Relaxed structures: amorphous SiO2/HfO2 with an oxide layer of 50% Al and 50% Th

Each slab has the added oxide between SiO2 below and HfO2 above. Learned potentials melted, quenched and relaxed it. DFT then relaxed only its middle, for up to 12 steps.

A slab (Al4Hf24O110Si24Th4), relaxed in r2SCAN:
166
Lattice="10.5 0 0 0 10.5 0 0 0 29" pbc="T T F"
O 7.371 4.934 5.18
O 4.651 5.591 5.152
O 1.428 1.684 5.427
O 9.384 2.866 5.422
O 2.756 3.813 5.388
O 6.246 7.569 5.367
O 9.777 0.232 5.692
Si 6.162 5.963 5.669
O 4.251 1.66 5.854
Si 10.389 1.69 5.996
O 6.855 2.518 6.032
Si 8.045 3.649 6.008
Si 3.29 5.213 5.971
O 2.093 6.323 5.983
O 6.211 10.37 5.993
Si 2.782 2.344 6.076
O 8.3 8.687 6.14
O 0.492 8.458 6.33
Si 6.706 8.83 6.313
Si 5.757 1.38 6.467
Si 9.676 9.382 6.575
Si 1.117 7.121 7.022
O 6.214 5.723 7.275
O 8.59 4.231 7.448
O 3.717 4.89 7.501
O 10.267 6.33 7.508
O 10.495 1.789 7.627
O 2.528 2.356 7.695
O 6.161 8.542 7.81
O 5.701 1.542 8.08
O 9.468 9.701 8.146
O 0.676 4.146 8.312
Si 9.78 4.975 8.274
Si 5.046 5.304 8.306
O 2.06 7.514 8.293
Si 1.121 2.605 8.469
O 4.872 6.808 9.134
Si 5.539 8.315 9.251
O 5.373 4.205 9.402
Si 0.016 10.223 9.381
Si 5.651 0.831 9.511
O 4.862 9.873 9.549
O 0.997 1.206 9.614
O 7.247 0.562 9.68
O 9.132 4.993 9.731
O 0.814 8.926 9.842
Si 1.759 7.609 9.902
O 6.731 8.344 10.367
O 1.054 6.251 10.533
O 5.23 1.962 10.625
O 9.597 10.466 10.676
O 3.029 7.969 10.808
Si 8.263 0.822 10.873
Si 5.428 3.603 10.912
O 1.094 3.49 10.954
Al 8.577 4.064 11.088
O 8.736 2.307 11.157
Si 0.767 4.97 11.543
O 6.89 4.053 11.557
Si 6.787 8.986 11.847
Hf 1.162 1.583 11.998
O 4.527 4.24 12.068
O 1.876 10.266 12.115
O 7.553 10.498 12.131
O 9.709 4.862 12.217
O 5.327 9.265 12.387
Hf 3.357 9.027 12.451
O 7.615 7.893 12.676
O 2.794 2.125 12.961
O 1.497 5.196 12.966
O 10.299 1.554 13.414
O 5.458 2.114 13.713
O 3.23 7.567 13.706
Th 5.919 4.294 13.937
Si 3.916 1.666 14.008
Al 2.486 6.07 14.068
O 3.935 0.04 14.261
Th 8.312 1.115 14.294
O 8.074 3.386 14.309
O 7.123 6.131 14.328
Si 7.653 7.786 14.296
O 8.502 9.282 14.518
Th 9.844 5.031 14.706
O 3.521 4.891 14.931
O 1.177 6.54 15.163
O 6.281 8.242 15.231
O 3.538 2.338 15.465
O 8.798 7.179 15.492
O 6.658 0.498 15.792
Hf 5.045 9.778 15.77
O 1.213 3.719 15.867
Si 2.865 3.748 15.919
Al 9.21 8.904 16.123
Al 1.807 7.664 16.379
O 3.231 8.826 16.44
O 9.38 0.235 16.563
O 0.407 8.732 16.567
O 9.265 4.386 16.7
O 6.386 4.791 16.663
Hf 6.888 6.743 16.731
O 3.336 3.978 17.444
O 8.051 8.569 17.535
Hf 0.153 3.188 17.668
O 2.239 6.613 17.691
O 5.025 10.367 17.744
O 1.108 1.485 17.834
O 5.309 7.408 17.804
Hf 0.47 10.162 18.048
Th 7.619 0.51 18.128
Hf 7.398 4.027 18.246
O 7.894 6.144 18.342
O 6.227 2.348 18.434
O 8.885 2.58 18.466
Hf 3.742 8.885 18.483
O 1.72 8.865 18.868
Si 2.849 3.886 18.989
O 1.214 4.186 19.001
O 9.524 9.791 19.352
Hf 8.575 7.808 19.523
Hf 4.878 1.218 19.639
O 3.414 2.548 19.62
Hf 1.762 6.804 19.56
Hf 5.4 6.446 19.673
O 10.299 6.896 19.657
O 6.514 4.719 19.933
O 3.377 5.129 19.901
O 6.623 0.012 19.982
O 3.683 7.572 19.953
O 3.591 10.261 19.951
O 6.74 7.71 20.219
O 1.563 0.971 21.674
O 5.057 0.969 21.669
O 8.566 0.972 21.667
O 1.563 6.219 21.671
O 5.06 6.22 21.671
O 8.564 6.223 21.668
O 1.561 3.697 21.864
O 5.058 3.698 21.86
O 8.56 3.7 21.861
O 1.563 8.946 21.863
O 5.059 8.948 21.867
O 8.563 8.952 21.863
Hf 3.309 4.818 22.156
Hf 6.809 4.817 22.154
Hf 10.31 4.817 22.154
Hf 3.31 10.066 22.16
Hf 6.811 10.066 22.154
Hf 10.314 10.068 22.155
Hf 5.059 2.232 23.25
Hf 8.56 2.231 23.249
Hf 1.56 2.233 23.256
Hf 1.561 7.482 23.254
Hf 5.061 7.481 23.255
Hf 8.562 7.484 23.251
O 3.312 0.943 23.629
O 6.812 0.942 23.619
O 10.311 0.942 23.626
O 3.31 6.192 23.626
O 6.812 6.193 23.623
O 10.311 6.194 23.622
O 3.31 3.384 23.682
O 6.808 3.382 23.676
O 10.308 3.383 23.68
O 3.309 8.633 23.686
O 6.811 8.633 23.68
O 10.311 8.635 23.68

A slab (Al4Hf24O110Si24Th4), relaxed in r2SCAN:
166
Lattice="10.5 0 0 0 10.5 0 0 0 29" pbc="T T F"
O 0.847 8.879 5.157
O 0.932 1.259 5.373
O 0.265 6.257 5.484
O 2.784 7.264 5.5
Si 1.23 7.497 5.928
Si 0.783 10.255 6.008
O 1.045 3.868 6.078
O 8.918 4.305 6.146
O 5.348 8.243 6.11
O 4.71 5.647 6.237
Si 10.377 4.962 6.391
Si 4.135 7.156 6.356
Si 1.398 2.364 6.502
O 9.794 10.191 6.605
O 8.168 1.87 6.728
O 2.973 2.084 6.804
O 4.761 0.127 6.894
O 6.418 3.913 6.925
O 2.071 10.156 7.027
Si 7.937 3.423 7.101
O 7.31 9.97 7.109
Si 5.804 9.42 7.178
Si 8.584 0.428 7.352
Si 3.33 0.616 7.433
Si 5.347 4.935 7.553
O 1.03 7.616 7.557
O 0.608 2.029 7.883
O 3.703 7.353 7.915
O 10.328 5.417 7.953
O 4.253 4.157 8.462
O 5.888 6.121 8.575
O 8.192 3.64 8.675
Si 0.256 6.779 8.722
O 5.713 8.797 8.681
O 9.165 0.664 8.874
O 3.46 0.611 9.041
Si 4.938 7.411 8.972
Si 0.001 1.48 9.284
O 9.721 7.759 9.555
O 1.397 6.386 9.831
Si 4.09 3.65 10.03
O 2.437 8.79 9.973
O 1.05 0.56 10.095
O 5.169 2.448 10.234
Si 8.671 3.622 10.193
Si 2.539 10.402 10.175
O 10.033 2.68 10.293
O 4.674 7.434 10.524
O 2.63 3.241 10.612
O 9.124 5.069 10.707
Si 1.935 7.524 10.845
O 4.516 4.872 11.028
O 7.456 3.234 11.146
Si 9.652 8.246 11.135
O 7.098 0.729 11.185
Si 6.284 2.132 11.368
O 9.127 9.711 11.476
O 3.159 0.056 11.643
Si 4.439 6.333 11.676
O 0.689 8.106 11.721
O 2.839 6.762 11.993
O 8.854 7.209 12.066
Si 9.159 5.612 12.246
Si 8.223 0.305 12.29
Th 1.57 3.416 12.615
O 0.206 5.306 12.704
O 5.659 2.129 12.837
O 9.132 1.543 12.869
O 5.422 6.514 12.863
O 8.065 5.08 13.262
Si 2.959 10.446 13.251
O 2.349 1.424 13.611
O 7.453 10.251 13.623
Al 6.706 5.991 13.918
O 2.047 9.299 13.892
O 4.382 10.136 13.977
O 2.945 4.089 14.211
Th 1.188 7.17 14.275
Hf 5.75 1.091 14.554
O 7.207 7.437 14.732
O 0.516 2.865 14.778
Hf 9.1 2.086 14.851
O 5.813 4.915 14.968
O 3.394 6.736 15.044
O 9.986 8.553 14.999
Al 4.072 5.122 15.22
O 7.157 2.223 15.349
Hf 8.004 9.055 15.323
O 4.321 2.015 15.545
O 0.581 5.583 15.47
Hf 2.392 2.228 15.609
O 9.437 0.372 15.673
Th 4.031 8.753 16.036
O 8.833 3.794 16.084
Al 0.329 9.735 16.113
O 6.308 10.145 16.074
O 1.636 0.527 16.449
O 1.614 8.304 16.477
Hf 0.082 4.297 16.806
O 2.037 3.682 16.966
Th 6.618 3.886 16.969
O 4.371 4.763 16.984
O 5.5 7.597 17.237
O 8.159 8.4 17.305
O 4.123 10.151 17.631
O 5.715 2.159 17.937
O 10.344 9.583 17.86
O 10.484 2.248 17.966
O 10.241 5.863 17.995
Si 6.864 7.699 18.055
Hf 5.912 0.24 18.257
Hf 1.133 7.723 18.412
Hf 3.187 4.471 18.493
Hf 1.425 0.595 18.567
O 7.294 6.242 18.601
O 2.43 6.244 18.682
O 8.052 3.837 18.833
O 7.964 0.714 18.911
O 2.709 2.135 18.981
O 6.819 8.85 19.243
O 2.009 9.29 19.151
Hf 8.91 9.471 19.325
Hf 9.206 2.316 19.459
Hf 9.014 5.603 19.528
O 4.619 3.905 19.818
O 9.979 7.618 19.845
Al 4.203 2.184 19.883
O 10.346 0.525 19.999
O 5.098 0.705 20.042
O 10.24 4.056 20.074
O 8.996 2.311 21.649
O 3.749 2.312 21.653
O 3.744 5.804 21.655
O 8.993 5.804 21.657
O 3.748 9.303 21.656
O 8.996 9.301 21.655
O 1.022 2.307 21.85
O 6.273 2.306 21.845
O 6.272 9.304 21.85
O 1.019 5.806 21.858
O 6.271 5.805 21.852
O 1.022 9.303 21.853
Hf 5.16 0.556 22.139
Hf 10.41 0.555 22.136
Hf 5.156 4.055 22.138
Hf 10.407 4.055 22.142
Hf 5.157 7.553 22.139
Hf 10.407 7.555 22.145
Hf 2.494 2.306 23.237
Hf 7.744 2.306 23.233
Hf 2.493 5.804 23.242
Hf 7.742 5.804 23.24
Hf 2.493 9.304 23.24
Hf 7.742 9.303 23.238
O 3.787 0.557 23.608
O 9.036 0.558 23.604
O 3.785 4.055 23.611
O 9.036 4.054 23.613
O 3.784 7.554 23.61
O 9.034 7.555 23.615
O 1.347 0.556 23.663
O 6.597 0.557 23.663
O 1.344 4.053 23.669
O 6.594 4.054 23.663
O 1.344 7.557 23.673
O 6.594 7.556 23.666
